Relaxed surfaces of Cu3Ag17 (P1)

Miller indices refer to the conventional cell with roughly a = 5.8 Å, b = 6.4 Å, c = 10.0 Å, alpha = 96.9°, beta = 106.6°, gamma = 102.9°. A slab's termination, or an adsorbate's site, needn't be the most stable one. Unless it was free, the lattice is the bulk crystal's, which may come from another functional.

A (012) slab (68 Ag and 12 Cu atoms), relaxed in r2SCAN+rVV10 with the first 28 atoms held:
80
Lattice="5.687 0 0 0.0193 16.9847 0 0 0 27.7348" pbc="T T F"
Ag 0.018 0.077 11.822
Ag 2.848 8.577 11.844
Ag 2.778 0.139 11.869
Ag 5.676 8.561 11.909
Ag 1.463 14.689 12.422
Ag 4.261 14.686 12.504
Ag 1.38 6.214 12.606
Ag 4.277 6.172 12.571
Cu 0.039 3.765 13.169
Ag 2.757 3.796 13.195
Ag 2.854 12.334 13.167
Ag 5.694 12.328 13.215
Cu 1.373 1.546 13.773
Ag 4.281 1.517 13.844
Ag 4.295 9.935 13.943
Ag 1.415 9.952 13.891
Ag 0.036 16.147 14.493
Ag 2.848 16.157 14.512
Ag 2.871 7.642 14.564
Cu 5.645 7.631 14.649
Ag 1.372 5.327 15.215
Ag 4.299 5.264 15.168
Ag 1.443 13.764 15.19
Ag 4.27 13.749 15.255
Ag 0.038 2.892 15.767
Ag 2.836 2.888 15.849
Ag 2.871 11.359 15.917
Ag 5.661 11.401 15.952
Ag 4.23 16.544 7.286
Ag 1.449 16.492 7.371
Ag 2.829 5.72 7.9
Ag 5.673 5.708 7.915
Ag 5.669 14.252 7.866
Cu 2.757 14.286 8.187
Ag 4.248 3.34 8.446
Ag 1.4 3.347 8.531
Ag 1.432 11.958 8.492
Ag 4.197 11.99 8.522
Ag 2.834 9.537 9.06
Ag 5.671 9.567 9.09
Ag 5.686 1.03 9.208
Ag 2.792 1.062 9.24
Ag 1.405 7.214 9.811
Ag 4.263 7.205 9.807
Cu 1.446 15.605 9.897
Ag 4.212 15.634 9.899
Ag 0.017 13.328 10.507
Cu 2.817 13.339 10.504
Ag 0.017 4.749 10.6
Ag 2.819 4.771 10.551
Ag 1.435 10.958 11.147
Ag 4.276 2.458 11.22
Ag 4.254 10.965 11.156
Cu 1.364 2.436 11.312
Ag 1.425 0.56 16.533
Ag 1.352 8.983 16.544
Cu 4.319 8.959 16.51
Ag 4.275 0.558 16.58
Cu 5.646 6.73 17.093
Ag 2.868 6.686 17.183
Ag 2.875 15.159 17.229
Ag 5.698 15.152 17.222
Cu 4.267 12.835 17.829
Ag 1.428 4.278 17.873
Ag 4.298 4.272 17.858
Ag 1.458 12.808 17.868
Ag 2.901 10.405 18.536
Ag 0.017 1.933 18.643
Ag 5.683 10.471 18.616
Ag 2.852 1.949 18.654
Ag 4.322 8.086 19.107
Ag 1.448 8.101 19.229
Ag 1.468 16.507 19.287
Ag 4.276 16.536 19.31
Ag 0.028 5.77 19.701
Cu 2.942 14.137 19.65
Ag 2.873 5.72 19.812
Ag 5.674 14.176 19.871
Cu 4.211 12.06 20.112
Ag 1.539 11.949 20.475

A (10-1) slab (34 Ag and 6 Cu atoms), relaxed in r2SCAN+rVV10 with the first 14 atoms held:
40
Lattice="6.3306 0 0 -2.5146 9.5025 0 0 0 25.0911" pbc="T T F"
Ag 0.803 2.674 10.899
Ag -0.5 7.504 10.916
Ag 0.15 0.05 11.426
Ag -1.185 4.731 11.455
Ag 4.505 2.037 11.91
Ag 3.272 6.807 12.001
Ag 1.37 8.855 12.519
Ag 2.642 4.044 12.572
Ag 2.024 1.379 13.105
Ag 0.739 6.064 13.114
Ag 0.078 3.372 13.649
Ag -1.157 8.133 13.627
Ag 5.785 0.741 14.152
Ag 4.464 5.359 14.192
Ag 3.89 2.612 7.425
Ag 2.02 4.623 7.836
Ag 3.259 0.005 7.891
Ag 1.257 1.968 8.266
Ag 0.155 6.755 8.257
Ag -0.581 4.03 8.786
Ag -1.821 8.831 8.756
Ag 3.906 6.085 9.251
Cu 5.118 1.36 9.405
Ag 2.048 8.186 9.846
Cu 3.295 3.304 9.891
Cu 2.704 0.757 10.386
Ag 1.411 5.395 10.409
Cu 3.845 2.715 14.603
Ag 2.599 7.457 14.703
Cu 1.968 4.673 15.133
Ag 3.241 0.086 15.219
Cu 1.39 2.115 15.647
Ag 0.13 6.74 15.85
Ag -0.395 4.064 16.315
Ag -1.777 8.838 16.344
Ag 5.268 1.443 16.828
Ag 3.806 6.113 16.801
Ag 3.237 3.432 17.027
Ag 1.973 8.264 17.343
Ag 2.557 0.868 17.742

A (1-21) slab (68 Ag and 12 Cu atoms), relaxed in r2SCAN+rVV10 with the first 30 atoms held:
80
Lattice="10.2401 0 0 -3.9708 11.032 0 0 0 25.7536" pbc="T T F"
Ag 9.428 1.875 10.903
Ag 2.34 7.408 10.881
Ag 1.932 2.484 11.16
Ag 5.138 8.009 11.158
Ag -2.398 8.623 11.445
Ag 4.757 3.167 11.468
Ag 7.479 3.856 11.743
Ag 0.4 9.281 11.749
Ag -0.022 4.393 12.038
Ag 3.206 9.927 11.988
Ag 5.885 10.524 12.23
Ag 2.806 5.008 12.304
Cu 5.616 5.654 12.546
Ag 2.348 0.083 12.563
Cu -2.077 6.235 12.833
Ag 5.219 0.723 12.921
Ag 0.756 6.848 13.185
Cu 7.879 1.339 13.268
Ag 0.307 1.924 13.504
Ag 3.589 7.477 13.486
Ag 3.146 2.559 13.742
Ag 6.263 8.059 13.763
Ag 5.944 3.16 14.018
Ag -1.233 8.667 14.021
Ag 8.648 3.775 14.306
Ag 1.592 9.35 14.329
Ag 1.206 4.432 14.609
Ag 4.315 10.039 14.604
Ag 4.012 5.078 14.848
Ag -3.187 10.576 14.899
Ag 3.748 10.434 7.334
Ag 3.2 5.532 7.544
Ag 2.59 0.574 7.879
Ag 5.947 6.179 7.89
Cu 10.192 0.113 7.987
Ag 5.497 1.182 8.006
Ag -1.652 6.78 8.158
Ag 8.265 1.872 8.305
Ag 1.138 7.348 8.299
Ag 0.756 2.512 8.567
Ag 3.935 8.007 8.57
Ag 3.551 3.076 8.796
Ag 6.663 8.738 8.832
Ag 6.307 3.713 9.085
Ag -0.804 9.243 9.135
Ag -1.231 4.348 9.382
Ag 1.975 9.837 9.399
Ag 1.54 4.929 9.692
Cu 4.739 10.422 9.791
Cu 1.166 0.009 10.09
Ag 4.398 5.548 10.082
Ag 3.945 0.666 10.317
Cu 7.072 6.166 10.416
Ag 6.746 1.294 10.629
Ag -0.477 6.772 10.648
Ag 6.7 5.685 15.089
Ag 3.584 0.143 15.156
Cu 6.412 0.829 15.379
Ag -0.824 6.274 15.432
Cu 8.987 1.421 15.662
Ag 1.991 6.91 15.712
Cu 4.711 7.591 15.946
Ag 1.603 2.022 16.067
Ag 4.398 2.601 16.355
Ag -2.767 8.16 16.378
Ag 7.125 3.231 16.639
Ag -0.021 8.737 16.687
Ag -0.402 3.861 16.939
Ag 2.789 9.271 16.975
Ag 2.42 4.443 17.234
Ag 5.502 9.918 17.225
Ag 5.163 5.077 17.438
Ag -1.95 10.645 17.491
Ag 4.838 0.186 17.6
Ag 7.506 0.789 17.789
Ag 7.879 5.782 17.759
Cu 3.324 6.866 17.894
Ag 0.508 6.329 17.976
Ag -0.08 1.404 18.117
Cu 5.702 7.473 18.128

A (-121) slab (68 Ag and 12 Cu atoms), relaxed in r2SCAN+rVV10 with the first 30 atoms held:
80
Lattice="9.8296 0 0 -1.6859 11.603 0 0 0 25.8502" pbc="T T F"
Cu 2.289 0.01 11.542
Ag 8.959 2.272 11.509
Ag 0.694 4.635 11.461
Ag 5.696 4.629 11.49
Ag 7.347 6.948 11.522
Ag 4.024 9.272 11.522
Ag -0.902 9.366 11.514
Ag 5.722 11.581 11.508
Ag 3.987 2.28 11.552
Ag 2.32 6.947 11.625
Cu -1.685 11.6 12.836
Ag 8.154 4.64 12.867
Ag 6.491 9.288 12.935
Ag 3.125 11.578 12.934
Ag 1.554 2.287 12.984
Ag 6.473 2.297 12.953
Ag 3.191 4.648 12.963
Cu -0.036 6.962 13.027
Ag 4.815 6.952 12.971
Ag 1.515 9.24 12.955
Ag 0.75 4.72 14.347
Ag 7.375 6.935 14.341
Ag -0.904 9.23 14.342
Ag 0.661 11.592 14.294
Ag 5.663 11.586 14.323
Ag 9 2.302 14.355
Ag 5.677 4.626 14.355
Cu 2.255 6.967 14.376
Ag 3.954 9.237 14.385
Ag 3.972 2.301 14.458
Ag 6.591 2.345 7.349
Ag -0.105 6.817 7.415
Ag 1.521 9.254 7.371
Ag 3.212 11.6 7.377
Cu 8.191 4.603 7.773
Ag 4.018 2.339 8.629
Ag 5.674 4.653 8.647
Ag 4.06 9.242 8.629
Ag -0.986 9.334 8.637
Ag 2.315 0.012 8.746
Ag 9.065 2.313 8.688
Ag 2.358 6.89 8.682
Ag 7.26 6.928 8.674
Ag 5.808 11.577 8.657
Cu 0.59 4.654 8.869
Ag 3.152 4.618 10.018
Ag 6.49 9.28 10.043
Ag 4.851 0.006 10.133
Ag 1.58 2.29 10.075
Ag 6.526 2.333 10.1
Ag 4.808 6.945 10.062
Ag 1.543 9.311 10.138
Cu 0.017 0.005 10.206
Cu 8.136 4.624 10.162
Ag -0.099 6.963 10.179
Cu 1.57 2.343 15.7
Cu -0.036 6.957 15.663
Ag 8.12 11.595 15.699
Ag 3.145 4.641 15.761
Ag 8.12 4.624 15.802
Ag 4.784 6.931 15.762
Ag 1.534 9.244 15.808
Ag 6.457 9.241 15.785
Ag 4.87 0.002 15.867
Ag 6.459 2.286 15.886
Cu 3.875 2.356 17.045
Ag 2.456 0.064 17.157
Ag 8.984 2.324 17.198
Ag 5.653 4.542 17.241
Ag 0.656 4.685 17.198
Ag 7.405 6.879 17.208
Ag 2.252 6.965 17.161
Ag -0.816 9.179 17.213
Ag 3.948 9.29 17.286
Ag 5.643 11.592 17.25
Cu 1.627 2.351 18.096
Ag 0.035 0.002 18.489
Ag 3.152 4.519 18.498
Ag 4.813 6.9 18.51
Ag 6.51 9.23 18.544

A (11-3) slab (68 Ag and 12 Cu atoms), relaxed in r2SCAN+rVV10 with the first 40 atoms held:
80
Lattice="9.4024 0 0 -2.5983 12.1225 0 0 0 24.4138" pbc="T T F"
Ag 3.506 6.077 10.042
Ag 6.125 7.326 10.045
Cu -0.696 8.567 10.035
Cu 1.696 9.69 10.036
Ag 2.655 1.184 10.066
Ag 5.247 2.398 10.113
Ag 7.767 3.611 10.082
Ag 0.938 4.838 10.092
Ag 4.311 10.889 10.103
Ag -2.503 12.11 10.116
Ag -0.327 10.874 11.411
Cu 7.392 1.111 11.543
Ag 0.449 2.345 11.528
Ag 3.066 3.609 11.544
Ag 5.638 4.867 11.481
Ag -1.18 6.105 11.474
Ag 1.343 7.355 11.451
Ag 3.905 8.533 11.462
Ag 6.485 9.735 11.517
Ag 2.28 12.11 11.52
Ag 2.62 1.196 12.938
Ag 7.767 3.614 12.901
Ag 0.957 4.827 12.948
Ag 3.477 6.04 12.917
Ag 6.051 7.267 12.928
Ag -0.784 8.507 12.877
Ag 1.835 9.756 12.88
Cu 4.417 10.996 12.87
Cu -2.593 12.119 12.871
Ag 5.208 2.416 12.952
Ag 7.383 1.181 14.246
Ag 1.348 7.296 14.316
Ag 3.932 8.534 14.309
Ag 6.456 9.784 14.286
Ag -0.385 10.962 14.298
Ag 4.793 0.041 14.352
Ag 0.588 2.417 14.355
Cu 3.102 3.54 14.378
Ag 5.561 4.774 14.363
Ag -1.224 6.038 14.379
Ag 7.833 3.633 7.25
Ag 4.321 10.948 7.24
Ag 2.71 1.027 7.277
Ag 5.272 2.328 7.271
Ag 1.029 4.928 7.264
Ag -0.881 8.558 7.332
Ag 1.637 9.79 7.314
Ag -2.406 12.016 7.304
Cu 3.542 6.119 7.487
Cu 5.939 7.275 7.492
Ag 0.574 2.418 8.546
Ag 3.128 3.628 8.534
Ag 5.644 4.868 8.501
Ag 3.862 8.52 8.544
Ag -1.216 6.111 8.562
Ag 1.337 7.34 8.604
Ag 6.467 9.687 8.639
Ag 7.408 1.188 8.659
Cu -0.364 10.822 8.749
Ag 2.182 12.052 8.692
Cu 2.687 1.261 15.619
Cu 5.255 2.433 15.634
Ag 0.062 0.031 15.715
Ag 7.841 3.613 15.81
Ag 3.495 5.986 15.839
Ag 4.265 10.947 15.811
Ag 0.994 4.781 15.875
Ag 6.063 7.248 15.875
Ag -0.827 8.523 15.856
Ag 1.719 9.764 15.878
Cu -1.173 6.043 16.922
Ag 3.264 3.389 17.013
Ag 4.658 0.328 17.107
Ag 7.291 1.281 17.096
Ag 5.746 4.741 17.145
Ag 1.28 7.242 17.138
Ag 3.87 8.467 17.133
Ag 6.43 9.763 17.139
Ag -0.413 11.139 17.108
Ag 0.67 2.275 17.16

A (02-1) slab (68 Ag and 12 Cu atoms), relaxed in r2SCAN+rVV10 with the first 32 atoms held:
80
Lattice="5.687 0 0 1.3794 18.5562 0 0 0 26.3165" pbc="T T F"
Ag 4.209 16.206 10.888
Cu 1.302 16.282 10.884
Ag 4.198 13.33 11.175
Ag 1.358 13.375 11.16
Ag 1.375 10.475 11.471
Ag 4.165 10.461 11.524
Ag 1.397 7.741 11.777
Ag 4.157 7.726 11.853
Ag 1.396 4.938 12.108
Ag 4.208 4.925 12.125
Ag 1.37 2.029 12.388
Ag 4.249 1.974 12.395
Cu 5.655 17.787 12.623
Ag 2.685 17.777 12.662
Ag 2.764 14.991 12.992
Ag 5.653 15.067 12.96
Ag 2.774 12.106 13.339
Ag 5.633 12.171 13.324
Cu 2.743 9.234 13.686
Ag 5.656 9.315 13.659
Cu 2.753 6.618 13.946
Ag 5.66 6.543 13.95
Ag 2.809 3.712 14.222
Ag 5.649 3.667 14.237
Ag 2.826 0.812 14.533
Ag 5.616 0.798 14.586
Ag 4.227 16.634 14.839
Ag 1.301 16.619 14.916
Ag 1.351 13.818 15.188
Ag 4.227 13.831 15.171
Ag 1.393 10.867 15.458
Ag 4.2 10.922 15.45
Ag 4.186 12.732 7.24
Ag 1.349 12.881 7.248
Ag 1.396 10.043 7.527
Ag 1.385 7.277 7.799
Cu 4.12 9.967 7.823
Ag 4.2 4.565 8.046
Ag 1.354 4.417 8.069
Cu 4.125 7.441 8.069
Ag 4.224 1.646 8.436
Ag 1.34 1.576 8.482
Ag 2.704 17.376 8.834
Ag 5.632 17.409 8.774
Ag 2.769 14.606 8.991
Ag 5.628 14.622 8.98
Ag 5.611 11.687 9.339
Ag 2.772 11.659 9.354
Cu 2.779 8.883 9.629
Ag 5.625 8.877 9.639
Ag 2.786 6.139 9.91
Ag 5.615 6.086 9.914
Ag 2.802 3.292 10.235
Ag 5.631 3.236 10.258
Ag 2.825 0.433 10.59
Cu 5.602 0.356 10.609
Cu 1.418 8.118 15.699
Ag 4.134 8.111 15.714
Ag 1.417 5.384 16.041
Ag 4.215 5.308 16.063
Ag 4.23 2.433 16.419
Ag 1.404 2.509 16.407
Ag 2.773 18.245 16.706
Cu 5.608 18.193 16.685
Ag 2.782 15.434 16.97
Cu 5.621 15.473 16.957
Ag 5.636 12.546 17.347
Ag 2.806 12.507 17.389
Ag 2.755 9.686 17.615
Ag 5.632 9.711 17.563
Ag 5.671 6.98 17.844
Ag 2.795 6.927 17.927
Ag 5.664 4.159 18.234
Ag 2.82 4.081 18.266
Cu 4.304 17.017 18.43
Ag 2.873 1.153 18.54
Ag 5.674 1.303 18.542
Ag 6.933 17.063 18.728
Ag 1.357 14.29 19.015
Ag 4.267 14.41 19.008

A (102) slab (68 Ag and 12 Cu atoms), relaxed in r2SCAN+rVV10 with the first 30 atoms held:
80
Lattice="6.3306 0 0 1.2734 16.9885 0 0 0 26.3262" pbc="T T F"
Ag 2.653 5.448 11.03
Ag 3.28 14.007 11.135
Ag 5.157 6.725 11.328
Ag 5.806 15.231 11.401
Ag 1.407 7.932 11.609
Ag 2.045 16.427 11.674
Ag 3.253 0.78 11.921
Ag 3.893 9.172 11.93
Ag 5.882 1.94 12.206
Ag 6.447 10.401 12.238
Cu 2.022 3.133 12.434
Ag 2.643 11.681 12.572
Ag 4.475 4.327 12.79
Ag 5.239 12.939 12.887
Ag 0.75 5.573 13.117
Cu 1.465 14.189 13.209
Ag 3.282 6.864 13.469
Cu 3.828 15.34 13.481
Ag 6.43 16.542 13.738
Ag 5.841 8.114 13.787
Ag 1.39 0.788 14.034
Ag 2.018 9.347 14.14
Ag 3.894 2.064 14.332
Ag 4.544 10.571 14.406
Ag 6.475 3.271 14.614
Ag 7.113 11.766 14.679
Ag 2.63 4.511 14.935
Ag 3.264 13.108 14.926
Ag 5.184 5.741 15.242
Ag 5.893 14.268 15.21
Ag 5.842 16.303 7.539
Cu 2.776 6.622 7.628
Ag 1.304 8.819 7.764
Ag 0.817 0.51 7.854
Cu 5.012 7.613 7.863
Ag 3.881 10.009 8.016
Ag 3.289 1.734 8.205
Ag 6.428 11.384 8.302
Ag 5.833 2.869 8.407
Ag 2.013 4.113 8.592
Ag 2.671 12.576 8.59
Ag 4.531 5.244 8.911
Ag 5.173 13.873 8.872
Ag 1.424 15.034 9.136
Ag 0.709 6.513 9.17
Ag 3.908 16.312 9.542
Cu 3.261 7.827 9.624
Ag 5.779 9.053 9.843
Ag 5.245 0.594 9.897
Ag 2.022 10.27 10.103
Cu 1.475 1.885 10.203
Ag 4.553 11.558 10.421
Cu 3.824 3.026 10.494
Ag 6.442 4.201 10.74
Ag 7.102 12.798 10.756
Cu 2.032 15.442 15.447
Ag 1.403 7.007 15.605
Ag 4.47 16.607 15.81
Ag 3.98 8.276 15.916
Ag 5.785 0.864 16.135
Cu 6.51 9.479 16.131
Cu 2.618 10.719 16.389
Ag 2 2.167 16.467
Ag 5.125 11.923 16.69
Ag 4.574 3.451 16.807
Ag 1.433 13.235 17.053
Ag 0.745 4.7 17.168
Ag 3.305 5.962 17.465
Ag 3.918 14.383 17.468
Ag 5.891 7.196 17.677
Ag 6.443 15.567 17.715
Ag 2.044 8.592 17.912
Ag 2.608 16.765 17.918
Cu 7.123 10.879 18.072
Ag 3.889 1.017 18.245
Ag 4.741 9.653 18.221
Ag 6.427 2.256 18.535
Ag 3.158 11.881 18.729
Ag 2.661 3.502 18.807
Ag 5.838 13.015 19.065

A (10-2) slab (51 Ag and 9 Cu atoms), relaxed in r2SCAN+rVV10 with the first 22 atoms held:
60
Lattice="6.3306 0 0 2.5533 12.1321 0 0 0 26.6769" pbc="T T F"
Ag 5.145 4.208 11.062
Ag 5.228 8.255 11.407
Ag 0.659 2.108 11.537
Ag 2.603 0.086 11.929
Ag 7.093 6.192 11.857
Ag 2.659 4.059 12.334
Ag 7.102 10.189 12.325
Ag 2.633 8.114 12.697
Cu 4.537 1.918 12.769
Ag 4.534 6.047 13.139
Cu 2.555 12.127 13.155
Ag 4.533 10.082 13.546
Ag 6.409 3.945 13.568
Ag 2.066 1.854 13.981
Ag 6.436 7.957 14.01
Cu 6.522 12.015 14.332
Ag 2.002 5.874 14.466
Ag 8.338 9.985 14.795
Ag 3.905 3.823 14.874
Ag 5.768 1.731 15.17
Ag 3.882 7.82 15.269
Ag 3.966 11.866 15.615
Ag 6.581 4.68 7.352
Ag 4.34 10.498 7.477
Ag 2.098 2.519 7.721
Ag 6.534 8.757 7.782
Ag 3.948 0.322 8.093
Ag 2.075 6.723 8.151
Ag 3.92 4.545 8.439
Ag 5.752 2.409 8.804
Cu 8.343 10.43 8.776
Cu 3.771 8.551 9.111
Ag 1.279 0.353 9.283
Ag 5.761 6.545 9.258
Ag 1.39 4.343 9.799
Ag 5.834 10.407 9.817
Ag 3.286 2.249 10.234
Cu 7.772 8.4 10.198
Ag 3.288 6.348 10.595
Ag 5.165 0.241 10.661
Ag 3.259 10.318 11.07
Ag 5.735 5.74 15.748
Ag 1.317 3.671 16.057
Ag 5.812 9.813 16.092
Ag 3.28 1.593 16.473
Ag 7.699 7.68 16.54
Cu 3.246 5.599 16.894
Ag 7.721 11.736 16.914
Cu 5.17 3.542 17.23
Ag 3.339 9.645 17.459
Ag 0.792 1.677 17.894
Ag 5.21 7.535 17.875
Cu 2.803 3.496 18.18
Ag 7.138 5.298 18.228
Ag 5.195 11.626 18.301
Ag 7.081 9.499 18.63
Ag 4.519 1.624 18.945
Ag 2.633 7.305 18.942
Ag 4.488 5.151 19.159
Ag 2.553 11.562 19.37

A (10-4) slab (85 Ag and 15 Cu atoms), relaxed in r2SCAN+rVV10 with the first 40 atoms held:
100
Lattice="6.3306 0 0 0.0279 21.1057 0 0 0 25.4325" pbc="T T F"
Cu 0.192 11.487 10.803
Ag 1.99 13.515 10.835
Ag 5.145 3.023 10.917
Ag 0.762 5.159 10.855
Ag 2.633 7.256 10.859
Ag 4.533 9.4 10.853
Ag 3.894 15.704 10.937
Ag 1.369 19.896 10.902
Ag 3.265 0.918 10.956
Cu 5.827 17.719 10.977
Ag 2.007 9.809 12.037
Ag 3.966 11.861 12.039
Ag 2.659 3.393 12.143
Ag 4.534 5.538 12.088
Ag 0.106 7.636 12.126
Ag 5.84 14.002 12.109
Cu 1.292 16.11 12.098
Ag 3.357 18.144 12.114
Ag 5.195 20.306 12.148
Ag 0.659 1.286 12.19
Cu 5.26 16.476 13.222
Ag 0.078 3.781 13.321
Ag 3.882 8.012 13.336
Ag 5.83 10.149 13.274
Ag 1.37 12.246 13.277
Ag 3.27 14.39 13.272
Ag 0.728 18.505 13.253
Cu 4.537 1.603 13.395
Ag 2.002 5.908 13.374
Ag 2.631 20.694 13.356
Ag 2.066 2.028 14.532
Ag 3.272 10.527 14.507
Ag 5.174 12.626 14.544
Ag 0.744 14.799 14.456
Ag 2.703 16.851 14.458
Ag 4.577 18.991 14.527
Cu 0.03 21.1 14.516
Ag 3.905 4.19 14.566
Ag 5.727 6.276 14.609
Ag 1.396 8.383 14.562
Ag 0.152 1.956 7.292
Ag 2.023 4.193 7.32
Ag 5.865 8.076 7.324
Ag 1.321 10.394 7.339
Ag 0.782 16.609 7.288
Ag 2.704 18.71 7.341
Ag 4.604 20.863 7.298
Ag 3.173 12.398 7.418
Ag 5.347 14.355 7.362
Cu 3.756 6.224 7.605
Ag 5.771 4.534 8.278
Ag 2.016 0.136 8.408
Ag 3.895 2.3 8.356
Ag 3.232 8.644 8.366
Ag 5.14 10.724 8.43
Ag 2.65 14.885 8.407
Ag 0.124 19.091 8.447
Cu 1.424 6.531 8.538
Ag 4.575 16.961 8.462
Cu 0.771 12.69 8.647
Ag 5.809 0.541 9.664
Ag 1.378 2.653 9.678
Ag 3.296 4.757 9.682
Ag 5.223 6.893 9.678
Ag 0.766 9.026 9.673
Cu 2.571 11.099 9.681
Ag 4.617 13.131 9.703
Ag 0.148 15.303 9.728
Ag 3.985 19.464 9.721
Ag 1.972 17.382 9.759
Cu 3.948 0.376 15.657
Ag 5.744 2.385 15.669
Ag 1.326 4.554 15.71
Cu 3.254 6.663 15.718
Ag 5.141 8.763 15.749
Ag 0.713 10.886 15.744
Ag 2.598 13.04 15.723
Ag 4.547 15.144 15.706
Ag 0.087 17.245 15.696
Ag 1.977 19.419 15.681
Cu 5.112 4.92 16.834
Ag 1.381 0.794 16.943
Ag 5.806 19.823 16.9
Ag 3.289 2.842 17.038
Ag 2.659 9.104 17.046
Ag 1.998 15.543 17.005
Ag 3.9 17.656 17.015
Ag 0.828 6.926 17.082
Ag 4.512 11.253 17.057
Ag 0.136 13.352 17.1
Cu 2.81 5.29 17.695
Cu 2.025 11.592 17.848
Ag 4.534 7.235 17.988
Ag 3.281 20.207 18.01
Ag 5.156 1.146 18.089
Ag 0.639 3.393 18.051
Ag 0.121 9.515 18.111
Ag 3.819 13.737 18.112
Ag 5.76 15.887 18.118
Ag 1.32 18.072 18.085

A (-112) slab (51 Ag and 9 Cu atoms), relaxed in r2SCAN+rVV10 with the first 22 atoms held:
60
Lattice="7.5121 0 0 3.2847 12.2746 0 0 0 24.8525" pbc="T T F"
Ag 4.925 9.17 10.643
Cu 3.238 3.087 10.705
Ag 4.388 11.942 10.98
Cu 2.735 5.674 11.052
Ag 8.15 2.416 11.349
Ag 9.766 8.497 11.369
Ag 9.245 11.328 11.662
Ag 7.591 5.169 11.755
Ag 5.442 1.805 11.973
Ag 7.032 7.915 12.163
Ag 4.82 4.552 12.359
Ag 6.531 10.693 12.435
Ag 2.757 1.267 12.713
Ag 4.403 7.305 12.789
Cu 2.249 3.968 12.991
Ag 3.877 10.059 13.156
Ag 9.228 6.644 13.419
Ag 7.571 0.569 13.476
Ag 7.049 3.395 13.785
Ag 8.661 9.474 13.823
Ag 8.167 12.261 14.148
Cu 6.479 6.178 14.209
Ag 8.602 8.846 7.569
Cu 7.491 0.139 7.68
Ag 6.474 5.341 7.903
Ag 8.249 11.666 7.896
Cu 7.06 2.553 7.952
Ag 5.944 8.179 8.186
Ag 4.469 2.117 8.256
Ag 5.494 11.024 8.433
Ag 3.779 4.805 8.673
Ag 1.794 1.557 8.843
Ag 3.267 7.537 8.885
Ag 1.188 4.237 9.245
Ag 2.84 10.334 9.168
Ag 8.154 6.936 9.595
Cu 6.485 0.879 9.696
Ag 5.963 3.628 10.004
Ag 7.591 9.757 9.954
Ag 3.81 0.301 10.29
Ag 5.399 6.404 10.312
Ag 4.39 2.74 14.493
Cu 5.998 8.803 14.505
Ag 3.859 5.447 14.811
Ag 5.489 11.592 14.868
Ag 1.711 2.17 15.155
Ag 3.218 8.277 15.256
Ag 8.669 4.927 15.526
Ag 10.249 11.044 15.683
Ag 7.984 7.6 15.918
Ag 6.483 1.579 16.01
Cu 5.384 7.101 16.204
Ag 6.024 4.462 16.295
Ag 7.601 10.356 16.261
Ag 3.854 0.867 16.639
Ag 4.982 9.673 16.845
Ag 3.392 3.63 16.979
Ag 2.918 6.394 17.211
Ag 1.195 0.295 17.264
Ag 8.22 3.093 17.572
